Relaxed structures from a DFT study of Ru(tmm)(CO)3 adsorbed on Ru(0001) precovered with 1.9 tmm per nm²

They can include metastable forms and reference structures, such as a clean host or a free molecule. Learned potentials proposed many of the starting structures, and made any amorphous part.

A slab (C19H24O3Ru101), relaxed in rev-vdW-DF2 with the first 50 atoms held:
147
Lattice="13.5531 0 0 -6.7765 11.7373 0 0 0 25" pbc="T T F"
Ru 0 1.565 6
Ru 2.711 1.565 6
Ru 5.421 1.565 6
Ru 8.132 1.565 6
Ru 10.842 1.565 6
Ru -1.355 3.912 6
Ru 1.355 3.912 6
Ru 4.066 3.912 6
Ru 6.777 3.912 6
Ru 9.487 3.912 6
Ru -2.711 6.26 6
Ru 0 6.26 6
Ru 2.711 6.26 6
Ru 5.421 6.26 6
Ru 8.132 6.26 6
Ru -4.066 8.607 6
Ru -1.355 8.607 6
Ru 1.355 8.607 6
Ru 4.066 8.607 6
Ru 6.776 8.607 6
Ru -5.421 10.955 6
Ru -2.711 10.955 6
Ru 0 10.955 6
Ru 2.711 10.955 6
Ru 5.421 10.955 6
Ru 1.355 0.782 8.138
Ru 4.066 0.782 8.138
Ru 6.777 0.782 8.138
Ru 9.487 0.782 8.138
Ru 12.198 0.782 8.138
Ru 0 3.13 8.138
Ru 2.711 3.13 8.138
Ru 5.421 3.13 8.138
Ru 8.132 3.13 8.138
Ru 10.843 3.13 8.138
Ru -1.355 5.477 8.138
Ru 1.355 5.477 8.138
Ru 4.066 5.477 8.138
Ru 6.777 5.477 8.138
Ru 9.487 5.477 8.138
Ru -2.711 7.825 8.138
Ru 0 7.825 8.138
Ru 2.711 7.825 8.138
Ru 5.421 7.825 8.138
Ru 8.132 7.825 8.138
Ru -4.066 10.172 8.138
Ru -1.355 10.172 8.138
Ru 1.355 10.172 8.138
Ru 4.066 10.172 8.138
Ru 6.777 10.172 8.138
Ru 2.715 1.547 10.222
Ru 5.432 1.584 10.235
Ru 8.133 1.567 10.248
Ru -0.003 1.583 10.251
Ru 10.832 1.56 10.265
Ru -1.353 3.924 10.283
Ru 1.376 3.887 10.287
Ru 4.045 3.885 10.3
Ru 6.781 3.922 10.272
Ru 9.484 3.919 10.26
Ru -2.707 6.273 10.266
Ru 0.001 6.262 10.276
Ru 2.711 6.261 10.27
Ru 5.417 6.261 10.283
Ru 8.134 6.27 10.261
Ru -4.06 8.642 10.32
Ru -1.357 8.597 10.277
Ru 1.354 8.599 10.286
Ru 4.064 8.603 10.257
Ru 6.774 8.598 10.28
Ru 5.419 10.945 10.259
Ru -5.401 10.962 10.278
Ru -2.717 10.957 10.272
Ru 0.003 10.961 10.279
Ru 2.716 10.955 10.267
Ru 1.295 0.846 12.347
Ru 4.155 0.836 12.347
Ru 9.528 0.829 12.345
Ru 12.2 0.812 12.292
Ru -0.015 3.109 12.316
Ru 10.881 3.105 12.315
Ru 5.423 3.155 12.315
Ru 1.36 5.438 12.317
Ru 4.091 5.433 12.311
Ru 6.783 5.489 12.323
Ru 9.457 5.491 12.302
Ru 8.128 7.802 12.328
Ru -1.31 10.16 12.349
Ru 1.361 10.179 12.308
Ru 6.758 10.159 12.327
Ru 6.828 0.797 12.353
Ru 8.113 3.171 12.362
Ru -1.379 5.45 12.367
Ru -2.744 7.815 12.381
Ru -0.002 7.798 12.381
Ru 2.719 7.794 12.378
Ru 5.434 7.806 12.372
Ru 4.059 10.175 12.361
Ru 2.71 3.087 12.511
Ru -4.067 10.233 12.528
C -5.57 11.169 13.883
C -2.478 11.218 13.933
C 9.732 1.46 14.415
O 7.046 10.53 14.434
C 7.289 0.82 14.484
C 8.326 1.846 14.472
C 7.978 3.243 14.535
C 2.598 3.93 14.495
C -1.545 5.434 14.524
C -1.528 6.884 14.514
C -2.768 7.63 14.539
C -0.248 7.571 14.525
C 2.93 7.756 14.529
C 5.438 7.827 14.545
C 4.166 8.513 14.513
C 4.054 9.964 14.513
O -1.57 10.533 14.462
Ru 2.729 0.593 14.635
H 10.426 2.294 14.643
H 1.694 4.55 14.662
H 3.49 4.543 14.713
H 0.855 11.567 14.816
H 6.963 3.474 14.876
H 8.734 3.919 14.95
H -2.479 4.979 14.877
H 3.01 6.736 14.923
H 5.401 6.801 14.932
H 0.565 6.947 14.913
H -3.643 7.068 14.889
H 6.292 8.402 14.914
H 3.088 10.307 14.903
H 4.905 10.514 14.925
H 10.018 0.562 14.971
H 6.353 1.101 14.978
H -0.659 4.951 14.954
H 2.086 8.305 14.958
H -2.704 8.634 14.967
H -0.262 8.577 14.96
H 0.449 2.289 15.256
C 2.582 2.733 15.372
H 4.74 2.52 15.481
C 1.394 2.021 15.74
C 3.791 2.132 15.861
C -4.051 11.236 16.175
H 1.302 1.655 16.765
H 3.821 1.782 16.895
O -4.05 10.515 17.076

A slab (C19H24O3Ru101), relaxed in rev-vdW-DF2 with the first 50 atoms held:
147
Lattice="13.5531 0 0 -6.7765 11.7373 0 0 0 25" pbc="T T F"
Ru 0 1.565 6
Ru 2.711 1.565 6
Ru 5.421 1.565 6
Ru 8.132 1.565 6
Ru 10.842 1.565 6
Ru -1.355 3.912 6
Ru 1.355 3.912 6
Ru 4.066 3.912 6
Ru 6.777 3.912 6
Ru 9.487 3.912 6
Ru -2.711 6.26 6
Ru 0 6.26 6
Ru 2.711 6.26 6
Ru 5.421 6.26 6
Ru 8.132 6.26 6
Ru -4.066 8.607 6
Ru -1.355 8.607 6
Ru 1.355 8.607 6
Ru 4.066 8.607 6
Ru 6.776 8.607 6
Ru -5.421 10.955 6
Ru -2.711 10.955 6
Ru 0 10.955 6
Ru 2.711 10.955 6
Ru 5.421 10.955 6
Ru 1.355 0.782 8.138
Ru 4.066 0.782 8.138
Ru 6.777 0.782 8.138
Ru 9.487 0.782 8.138
Ru 12.198 0.782 8.138
Ru 0 3.13 8.138
Ru 2.711 3.13 8.138
Ru 5.421 3.13 8.138
Ru 8.132 3.13 8.138
Ru 10.843 3.13 8.138
Ru -1.355 5.477 8.138
Ru 1.355 5.477 8.138
Ru 4.066 5.477 8.138
Ru 6.777 5.477 8.138
Ru 9.487 5.477 8.138
Ru -2.711 7.825 8.138
Ru 0 7.825 8.138
Ru 2.711 7.825 8.138
Ru 5.421 7.825 8.138
Ru 8.132 7.825 8.138
Ru -4.066 10.172 8.138
Ru -1.355 10.172 8.138
Ru 1.355 10.172 8.138
Ru 4.066 10.172 8.138
Ru 6.777 10.172 8.138
Ru 2.716 1.568 10.214
Ru -0.003 1.568 10.28
Ru 5.405 1.566 10.281
Ru 8.131 1.565 10.279
Ru 10.842 1.563 10.256
Ru -1.354 3.923 10.274
Ru 1.365 3.891 10.289
Ru 4.057 3.885 10.276
Ru 6.771 3.916 10.279
Ru 9.489 3.914 10.268
Ru -2.702 6.263 10.264
Ru -0.008 6.258 10.275
Ru 2.709 6.273 10.265
Ru 5.424 6.265 10.275
Ru 8.128 6.267 10.262
Ru -4.067 8.604 10.298
Ru -1.351 8.598 10.265
Ru 1.359 8.6 10.277
Ru 4.076 8.611 10.296
Ru 6.766 8.603 10.278
Ru -5.415 10.966 10.272
Ru -2.711 10.966 10.281
Ru -0.004 10.958 10.257
Ru 2.719 10.959 10.261
Ru 5.416 10.955 10.268
Ru 6.787 0.804 12.314
Ru -0.032 3.144 12.321
Ru 5.458 3.107 12.325
Ru 8.129 3.139 12.315
Ru 10.83 3.158 12.316
Ru 1.368 5.448 12.324
Ru 4.055 5.458 12.314
Ru 9.492 5.455 12.309
Ru 2.712 7.846 12.319
Ru -4.048 10.181 12.329
Ru -1.31 10.167 12.311
Ru 1.347 10.173 12.299
Ru 6.792 10.181 12.342
Ru 1.337 0.836 12.363
Ru 9.443 0.809 12.358
Ru 12.167 0.836 12.355
Ru 6.77 5.434 12.364
Ru -1.368 5.486 12.405
Ru 0.056 7.834 12.371
Ru 5.413 7.814 12.386
Ru 8.143 7.79 12.361
Ru -2.686 7.874 12.362
Ru 4.049 10.192 12.381
Ru 4.143 0.75 12.483
Ru 2.709 3.163 12.466
C 2.64 4.542 14.135
C -5.479 11.586 14.064
H 1.735 5.226 14.282
C 4.664 0.583 14.366
H 3.541 5.189 14.352
C 10.589 0.231 14.499
C 9.279 0.828 14.526
C 11.78 1.072 14.483
C 6.692 5.372 14.528
C 6.761 6.814 14.505
C -1.172 7.27 14.508
C 8.062 7.458 14.493
C 5.565 7.63 14.539
C 0.167 7.81 14.54
C -2.292 8.203 14.466
C 3.968 10.523 14.525
O 7.403 10.641 14.498
C -1.408 5.833 14.56
Ru 2.624 1.318 14.676
H -2.008 9.235 14.732
H 11.586 2.116 14.779
H 8.865 6.783 14.817
H 8.456 0.195 14.877
H 9.222 1.857 14.901
H 7.576 4.856 14.919
H 5.755 4.95 14.906
H -2.397 5.546 14.94
H 0.949 7.145 14.923
H 0.254 8.833 14.924
H 4.927 10.208 14.944
H 12.652 0.659 14.999
H 0.402 3.119 15.025
H -0.606 5.254 15.034
H 4.672 7.147 14.956
H -3.186 7.893 15.011
H 8.112 8.444 14.97
H 5.735 8.624 14.956
H 3.118 9.973 14.952
O 5.509 0.301 15.156
C 2.55 3.489 15.183
H 4.697 3.193 15.444
C 1.316 2.855 15.572
C 3.703 2.912 15.802
C 2.603 0.27 16.252
H 1.161 2.63 16.63
H 3.653 2.65 16.86
O -4.207 11.344 17.197
